Relaxed structures from a DFT study of the reaction O-Hf(NMe2)3* + H2O → O-Hf(NMe2)2(OH)* + HNMe2 (co-reactant's ligand exchange; following O-H* + Hf(NMe2)4 → O-Hf(NMe2)3* + HNMe2; the grafted Hf is bonded to two O of the surface) on hydroxylated monoclinic ZrO2(-111), with 4.5 bridging OH per nm²

They can include metastable forms and reference structures, such as a clean host or a free molecule. Learned potentials proposed many of the starting structures, and made any amorphous part.

A slab (C4H24HfN2O79Zr36), relaxed in r2SCAN+rVV10 with the first 45 atoms held:
146
Lattice="11.9703 0 0 -4.9808 11.1149 0 0 0 30" pbc="T T F"
H 0.136 2.003 6.001
H 6.455 5.707 6.001
H 0.808 9.414 6
H 7.439 2.71 6.131
H 1.79 6.416 6.131
H -3.862 10.115 6.135
O -0.314 2.757 6.399
O 6.005 6.461 6.4
O 0.357 10.167 6.4
O 7.946 3.331 6.665
O 2.297 7.037 6.664
O -3.355 10.739 6.665
O 10.665 0.424 7.316
O 5.014 4.129 7.315
O -0.636 7.834 7.316
O 4.15 0.677 7.63
O 8.146 0.699 7.563
Zr 9.684 2.355 7.648
O -1.501 4.382 7.631
O 2.496 4.404 7.561
Zr 4.033 6.059 7.648
O -3.154 8.109 7.562
O 4.819 8.087 7.63
Zr -1.617 9.764 7.648
Zr 3.741 2.632 8.046
Zr -1.91 6.337 8.046
Zr 4.411 10.042 8.046
Zr 6.226 0.108 8.101
Zr 0.575 3.813 8.1
Zr 6.894 7.518 8.101
O 1.75 2.014 8.175
O 8.07 5.719 8.178
O 2.42 9.424 8.178
Zr 0.501 0.4 8.405
Zr 6.821 4.106 8.405
Zr 1.17 7.811 8.405
O 5.89 2.14 8.743
O 0.24 5.845 8.743
O 6.559 9.55 8.743
O -0.659 2.231 9.026
O 5.661 5.936 9.027
O 0.01 9.641 9.027
O 8.57 3.07 9.241
O 2.919 6.775 9.241
O -2.731 10.48 9.24
O 3.793 3.01 9.976
O -1.864 6.694 9.994
O 4.472 10.427 9.998
O 6.69 0.183 10.317
O 1.02 3.902 10.304
O 7.355 7.595 10.339
O 0.243 0.314 10.545
O 6.57 4.022 10.541
O 0.913 7.727 10.544
Zr 5.567 2.025 10.839
Zr -0.096 5.734 10.84
Zr 6.214 9.454 10.884
O 4.252 0.467 11.036
O 4.919 7.874 11.028
O -1.405 4.165 11.072
Zr -0.269 2.332 11.16
Zr 6.04 6.037 11.168
Zr 0.395 9.747 11.161
Zr -2.678 10.96 11.247
Zr 8.617 3.533 11.284
Zr 2.97 7.265 11.253
O 9.754 1.73 11.439
O 4.083 5.446 11.389
O -1.573 9.128 11.39
Zr 8.457 0.148 11.61
Zr 2.775 3.877 11.56
Zr -2.881 7.564 11.594
O 1.794 1.877 11.854
O 8.1 5.539 11.929
O 2.464 9.291 11.891
O 7.302 1.985 12.082
O 1.639 5.699 12.101
O -3.996 9.41 12.127
O 4.554 2.973 12.394
O -1.102 6.605 12.444
O 5.235 10.305 12.493
O -0.205 2.787 13.193
O 6.079 6.488 13.203
O 0.416 10.133 13.177
O 3.309 7.333 13.38
O -2.318 11.076 13.384
O 8.936 3.603 13.543
O 8.148 0.068 13.725
O 2.442 3.751 13.663
O -3.233 7.449 13.69
Zr 1.542 1.766 14.002
Zr 2.166 9.184 14.014
Zr 7.814 5.462 14.065
O 0.261 0.179 14.315
Zr 4.55 3.249 14.347
Zr 2.143 5.797 14.311
Zr -3.546 9.493 14.314
O 5.661 1.42 14.44
Zr 7.63 2.009 14.369
Zr -1.067 6.987 14.375
O 0.94 7.589 14.357
O 6.574 3.852 14.483
Zr 5.274 10.67 14.541
Zr -1.224 3.649 14.758
O 0.188 5.205 14.814
O 4.171 5.227 14.773
Zr 4.957 7.234 14.781
O -1.483 8.915 14.773
Zr -0.697 10.955 14.762
O 6.513 8.894 14.876
O 3.982 9.116 15.032
O 9.838 1.631 15.068
O -2.344 5.491 15.127
O 3.292 1.789 15.154
O 0.502 2.581 15.713
O 1.101 10.115 15.737
O 6.696 6.315 15.784
O 3.019 6.826 16.043
O -2.584 10.553 16.017
H 1.598 10.852 16.136
H 7.193 7.007 16.233
H 0.985 3.133 16.334
H 1.989 0.222 16.4
O 7.54 1.598 16.39
H 2.553 7.579 16.424
O 10.13 3.495 16.88
N 5.237 10.804 17.031
H 0.066 0.762 17.077
Hf 9.279 1.613 17.171
H 9.802 4.32 17.248
H 7.237 10.129 17.282
H 5.114 8.739 17.5
H 3.565 9.59 17.458
C 6.605 10.988 17.534
C 4.612 9.69 17.74
H 7.502 3.107 18.547
H 6.63 11.102 18.627
H 4.672 9.824 18.827
N 8.963 1.716 19.199
C 7.932 2.707 19.475
H 7.095 2.279 20.046
H 8.327 3.558 20.051
H 10.278 0.449 20.231
C 9.501 1.189 20.427
H 8.724 0.7 21.034
H 9.945 1.979 21.053

A slab (C4H24HfN2O79Zr36), relaxed in r2SCAN+rVV10 with the first 45 atoms held:
146
Lattice="11.9703 0 0 -4.9808 11.1149 0 0 0 30" pbc="T T F"
H 0.136 2.003 6.001
H 6.455 5.707 6.001
H 0.808 9.414 6
H 7.439 2.71 6.131
H 1.79 6.416 6.131
H -3.862 10.115 6.135
O -0.314 2.757 6.399
O 6.005 6.461 6.4
O 0.357 10.167 6.4
O 7.946 3.331 6.665
O 2.297 7.037 6.664
O -3.355 10.739 6.665
O 10.665 0.424 7.316
O 5.014 4.129 7.315
O -0.636 7.834 7.316
O 4.15 0.677 7.63
O 8.146 0.699 7.563
Zr 9.684 2.355 7.648
O -1.501 4.382 7.631
O 2.496 4.404 7.561
Zr 4.033 6.059 7.648
O -3.154 8.109 7.562
O 4.819 8.087 7.63
Zr -1.617 9.764 7.648
Zr 3.741 2.632 8.046
Zr -1.91 6.337 8.046
Zr 4.411 10.042 8.046
Zr 6.226 0.108 8.101
Zr 0.575 3.813 8.1
Zr 6.894 7.518 8.101
O 1.75 2.014 8.175
O 8.07 5.719 8.178
O 2.42 9.424 8.178
Zr 0.501 0.4 8.405
Zr 6.821 4.106 8.405
Zr 1.17 7.811 8.405
O 5.89 2.14 8.743
O 0.24 5.845 8.743
O 6.559 9.55 8.743
O -0.659 2.231 9.026
O 5.661 5.936 9.027
O 0.01 9.641 9.027
O 8.57 3.07 9.241
O 2.919 6.775 9.241
O -2.731 10.48 9.24
O 3.793 3.012 9.978
O -1.86 6.697 9.993
O 4.469 10.432 9.991
O 6.689 0.184 10.315
O 1.022 3.906 10.309
O 7.355 7.591 10.331
O 0.241 0.316 10.545
O 6.57 4.021 10.543
O 0.915 7.728 10.545
Zr 5.566 2.026 10.84
Zr -0.093 5.735 10.842
Zr 6.218 9.451 10.871
O 4.253 0.468 11.034
O 4.918 7.873 11.019
O -1.408 4.167 11.064
Zr -0.271 2.337 11.168
Zr 6.04 6.036 11.164
Zr 0.394 9.748 11.167
Zr -2.679 10.961 11.246
Zr 8.618 3.531 11.288
Zr 2.97 7.269 11.255
O 9.755 1.728 11.45
O 4.082 5.448 11.392
O -1.568 9.129 11.395
Zr 8.448 0.148 11.602
Zr 2.776 3.879 11.565
Zr -2.878 7.565 11.588
O 1.795 1.878 11.852
O 8.105 5.542 11.921
O 2.459 9.295 11.897
O 7.298 1.981 12.088
O 1.643 5.704 12.109
O -3.993 9.405 12.105
O 4.557 2.969 12.402
O -1.091 6.614 12.444
O 5.214 10.284 12.469
O -0.196 2.829 13.194
O 6.08 6.48 13.196
O 0.419 10.147 13.188
O 3.321 7.351 13.386
O -2.304 11.071 13.38
O 8.925 3.605 13.541
O 8.156 0.067 13.727
O 2.444 3.752 13.67
O -3.223 7.456 13.685
Zr 1.539 1.764 13.992
Zr 7.815 5.463 14.048
Zr 2.176 9.194 14.03
O 0.248 0.181 14.195
Zr 2.146 5.799 14.315
O 0.947 7.595 14.342
Zr -3.558 9.494 14.303
Zr 7.639 2.012 14.381
Zr 4.554 3.247 14.354
Zr -1.056 6.998 14.375
O 5.669 1.42 14.479
O 6.579 3.853 14.503
Zr 5.284 10.672 14.487
Zr -1.226 3.658 14.789
O 4.174 5.229 14.772
Zr 4.957 7.239 14.777
O -1.486 8.925 14.808
O 6.501 8.892 14.827
Zr -0.707 10.957 14.767
O 0.207 5.213 14.862
O 9.833 1.658 15.029
O -2.325 5.484 15.075
O 3.987 9.128 15.087
O 3.289 1.784 15.151
O 0.492 2.548 15.717
O 1.089 10.106 15.747
O 6.704 6.327 15.774
O 3.026 6.83 16.046
O -2.712 10.555 16.007
H 7.213 7.005 16.23
H 1.595 10.823 16.165
H 1.05 3.113 16.259
H 1.792 0.185 16.39
O 7.604 1.617 16.422
H 2.571 7.59 16.425
O 5.47 10.927 16.727
H 8.152 4.3 16.951
Hf 9.365 1.522 17.139
N 10.141 3.542 17.149
H 5.44 10.129 17.259
C 9.028 4.406 17.593
H 9.32 5.461 17.577
H -0.193 4.686 17.901
H 0.006 2.927 18.027
C -0.719 3.739 18.092
H 8.73 4.148 18.619
H -1.092 3.764 19.123
N 9.158 1.176 19.157
H 7.102 1.589 19.225
H 11.176 0.657 19.454
C 7.914 1.293 19.893
C 10.242 0.754 20.018
H 7.632 0.34 20.366
H 5.055 10.893 20.487
H 7.985 2.042 20.695
H 10.423 1.469 20.835

A slab (C4H24HfN2O79Zr36), relaxed in r2SCAN+rVV10 with the first 45 atoms held:
146
Lattice="11.9703 0 0 -4.9808 11.1149 0 0 0 30" pbc="T T F"
H 0.136 2.003 6.001
H 6.455 5.707 6.001
H 0.808 9.414 6
H 7.439 2.71 6.131
H 1.79 6.416 6.131
H -3.862 10.115 6.135
O -0.314 2.757 6.399
O 6.005 6.461 6.4
O 0.357 10.167 6.4
O 7.946 3.331 6.665
O 2.297 7.037 6.664
O -3.355 10.739 6.665
O 10.665 0.424 7.316
O 5.014 4.129 7.315
O -0.636 7.834 7.316
O 4.15 0.677 7.63
O 8.146 0.699 7.563
Zr 9.684 2.355 7.648
O -1.501 4.382 7.631
O 2.496 4.404 7.561
Zr 4.033 6.059 7.648
O -3.154 8.109 7.562
O 4.819 8.087 7.63
Zr -1.617 9.764 7.648
Zr 3.741 2.632 8.046
Zr -1.91 6.337 8.046
Zr 4.411 10.042 8.046
Zr 6.226 0.108 8.101
Zr 0.575 3.813 8.1
Zr 6.894 7.518 8.101
O 1.75 2.014 8.175
O 8.07 5.719 8.178
O 2.42 9.424 8.178
Zr 0.501 0.4 8.405
Zr 6.821 4.106 8.405
Zr 1.17 7.811 8.405
O 5.89 2.14 8.743
O 0.24 5.845 8.743
O 6.559 9.55 8.743
O -0.659 2.231 9.026
O 5.661 5.936 9.027
O 0.01 9.641 9.027
O 8.57 3.07 9.241
O 2.919 6.775 9.241
O -2.731 10.48 9.24
O 3.792 3.007 9.977
O -1.864 6.694 9.995
O 4.47 10.428 9.996
O 6.689 0.185 10.317
O 1.021 3.902 10.306
O 7.355 7.595 10.337
O 0.243 0.313 10.545
O 6.571 4.022 10.541
O 0.913 7.726 10.544
Zr 5.566 2.024 10.838
Zr -0.095 5.734 10.842
Zr 6.213 9.454 10.886
O 4.251 0.468 11.041
O 4.917 7.875 11.027
O -1.405 4.166 11.073
Zr -0.27 2.331 11.158
Zr 6.041 6.038 11.165
Zr 0.395 9.747 11.161
Zr -2.679 10.956 11.25
Zr 8.616 3.535 11.285
Zr 2.969 7.264 11.254
O 9.752 1.733 11.439
O 4.082 5.446 11.388
O -1.572 9.127 11.387
Zr 8.459 0.148 11.61
Zr 2.775 3.877 11.562
Zr -2.881 7.564 11.595
O 1.795 1.874 11.856
O 8.1 5.542 11.926
O 2.462 9.29 11.893
O 7.299 1.987 12.09
O 1.64 5.699 12.104
O -3.996 9.406 12.129
O 4.566 2.982 12.395
O -1.099 6.607 12.447
O 5.23 10.31 12.485
O -0.205 2.785 13.19
O 6.086 6.488 13.196
O 0.412 10.131 13.177
O 3.313 7.329 13.382
O -2.329 11.066 13.388
O 8.916 3.612 13.537
O 8.148 0.069 13.724
O 2.444 3.746 13.663
O -3.232 7.441 13.692
Zr 1.538 1.758 14.002
Zr 2.16 9.184 14.016
Zr 7.818 5.474 14.065
O 0.255 0.173 14.334
Zr 4.548 3.24 14.347
Zr 2.151 5.793 14.318
Zr -3.559 9.481 14.328
O 5.662 1.416 14.441
Zr 7.628 2.007 14.368
Zr -1.063 6.983 14.38
O 0.945 7.585 14.365
Zr 5.262 10.668 14.542
O 6.582 3.846 14.562
Zr -1.222 3.65 14.753
O 0.198 5.202 14.818
O 4.175 5.214 14.789
Zr 4.964 7.254 14.769
O -1.483 8.911 14.77
O 6.484 8.875 14.808
Zr -0.704 10.947 14.762
O 3.965 9.126 15.038
O 9.828 1.656 15.053
O -2.335 5.477 15.118
O 3.29 1.782 15.152
O 0.503 2.581 15.709
O 1.094 10.115 15.739
O 6.653 6.297 15.789
O 3.036 6.825 16.048
O -2.591 10.544 16.02
H 1.596 10.854 16.128
H 0.982 3.14 16.326
H 6.361 5.508 16.261
H 1.975 0.208 16.405
O 7.545 1.548 16.406
H 2.573 7.581 16.428
O 10.175 3.496 16.897
N 5.235 10.802 16.982
H 0.052 0.781 17.077
Hf 9.283 1.626 17.156
H 9.824 4.314 17.26
H 3.552 9.607 17.432
H 7.227 10.159 17.365
C 6.574 11.021 17.545
H 5.101 8.76 17.55
C 4.594 9.72 17.731
H 11.512 0.065 18.633
H 4.633 9.918 18.811
H 7.024 1.084 19.161
N 9.019 1.739 19.192
H -1.02 2.466 19.601
C 7.794 1.378 19.878
C 10.037 2.171 20.126
H 7.399 2.218 20.47
H 7.949 0.539 20.573
H 9.704 3.036 20.72
H 10.305 1.377 20.84

A slab (C4H24HfN2O79Zr36), relaxed in r2SCAN+rVV10 with the first 45 atoms held:
146
Lattice="11.9703 0 0 -4.9808 11.1149 0 0 0 30" pbc="T T F"
H 0.136 2.003 6.001
H 6.455 5.707 6.001
H 0.808 9.414 6
H 7.439 2.71 6.131
H 1.79 6.416 6.131
H -3.862 10.115 6.135
O -0.314 2.757 6.399
O 6.005 6.461 6.4
O 0.357 10.167 6.4
O 7.946 3.331 6.665
O 2.297 7.037 6.664
O -3.355 10.739 6.665
O 10.665 0.424 7.316
O 5.014 4.129 7.315
O -0.636 7.834 7.316
O 4.15 0.677 7.63
O 8.146 0.699 7.563
Zr 9.684 2.355 7.648
O -1.501 4.382 7.631
O 2.496 4.404 7.561
Zr 4.033 6.059 7.648
O -3.154 8.109 7.562
O 4.819 8.087 7.63
Zr -1.617 9.764 7.648
Zr 3.741 2.632 8.046
Zr -1.91 6.337 8.046
Zr 4.411 10.042 8.046
Zr 6.226 0.108 8.101
Zr 0.575 3.813 8.1
Zr 6.894 7.518 8.101
O 1.75 2.014 8.175
O 8.07 5.719 8.178
O 2.42 9.424 8.178
Zr 0.501 0.4 8.405
Zr 6.821 4.106 8.405
Zr 1.17 7.811 8.405
O 5.89 2.14 8.743
O 0.24 5.845 8.743
O 6.559 9.55 8.743
O -0.659 2.231 9.026
O 5.661 5.936 9.027
O 0.01 9.641 9.027
O 8.57 3.07 9.241
O 2.919 6.775 9.241
O -2.731 10.48 9.24
O 3.792 3.009 9.976
O -1.864 6.694 9.993
O 4.47 10.426 9.997
O 6.689 0.182 10.316
O 1.02 3.903 10.306
O 7.356 7.594 10.339
O 0.243 0.315 10.546
O 6.57 4.02 10.542
O 0.915 7.728 10.544
Zr 5.566 2.024 10.839
Zr -0.095 5.734 10.839
Zr 6.214 9.455 10.884
O 4.251 0.468 11.037
O 4.919 7.874 11.027
O -1.406 4.165 11.076
Zr -0.273 2.336 11.168
Zr 6.04 6.036 11.164
Zr 0.395 9.748 11.161
Zr -2.679 10.96 11.245
Zr 8.617 3.527 11.288
Zr 2.97 7.266 11.253
O 9.754 1.728 11.438
O 4.082 5.447 11.386
O -1.573 9.129 11.387
Zr 8.459 0.147 11.611
Zr 2.776 3.879 11.56
Zr -2.879 7.565 11.592
O 1.79 1.879 11.856
O 8.104 5.534 11.927
O 2.466 9.293 11.894
O 7.299 1.979 12.084
O 1.639 5.7 12.103
O -3.995 9.411 12.126
O 4.555 2.976 12.395
O -1.093 6.614 12.438
O 5.238 10.304 12.49
O -0.218 2.786 13.207
O 6.076 6.475 13.198
O 0.417 10.133 13.177
O 3.314 7.333 13.378
O -2.322 11.073 13.383
O 8.926 3.583 13.553
O 8.163 0.072 13.731
O 2.439 3.752 13.664
O -3.233 7.448 13.686
Zr 1.534 1.766 13.993
Zr 2.168 9.186 14.015
Zr 7.813 5.454 14.05
O 0.261 0.18 14.333
Zr 4.547 3.246 14.349
Zr 2.146 5.796 14.31
Zr -3.543 9.49 14.311
O 5.655 1.418 14.438
Zr 7.623 2.003 14.38
Zr -1.056 6.984 14.368
O 0.946 7.59 14.352
O 6.572 3.849 14.504
Zr 5.279 10.66 14.545
Zr -1.231 3.652 14.807
O 0.201 5.207 14.848
O 4.171 5.226 14.772
Zr 4.959 7.231 14.778
O -1.481 8.91 14.77
Zr -0.699 10.954 14.761
O 6.511 8.887 14.853
O 3.983 9.113 15.033
O 9.84 1.652 15.113
O -2.329 5.477 15.075
O 3.286 1.788 15.152
O 0.525 2.602 15.721
O 1.102 10.119 15.735
O 6.702 6.317 15.775
O 3.022 6.825 16.044
O -2.58 10.546 16.017
H 1.598 10.859 16.131
H 1.082 3.204 16.221
H 7.199 7.007 16.226
H 1.994 0.218 16.395
O 7.54 1.563 16.391
H 2.557 7.579 16.424
H 0.068 0.786 17.041
H 8.129 4.269 16.951
N 5.281 10.76 16.981
Hf 9.286 1.551 17.177
N 10.137 3.554 17.158
H 3.636 9.523 17.447
H 7.291 10.178 17.361
H 9.279 5.47 17.529
H 5.203 8.706 17.508
C 6.615 11.025 17.532
C 9.009 4.41 17.583
C 4.682 9.653 17.722
H -0.273 4.786 17.919
H 0.044 3.041 18.006
C -0.73 3.802 18.096
H 11.555 0.09 18.617
H 8.721 4.179 18.618
H 4.744 9.828 18.803
O 9.066 1.445 19.108
H -1.093 3.781 19.131
H 8.85 1.357 20.032
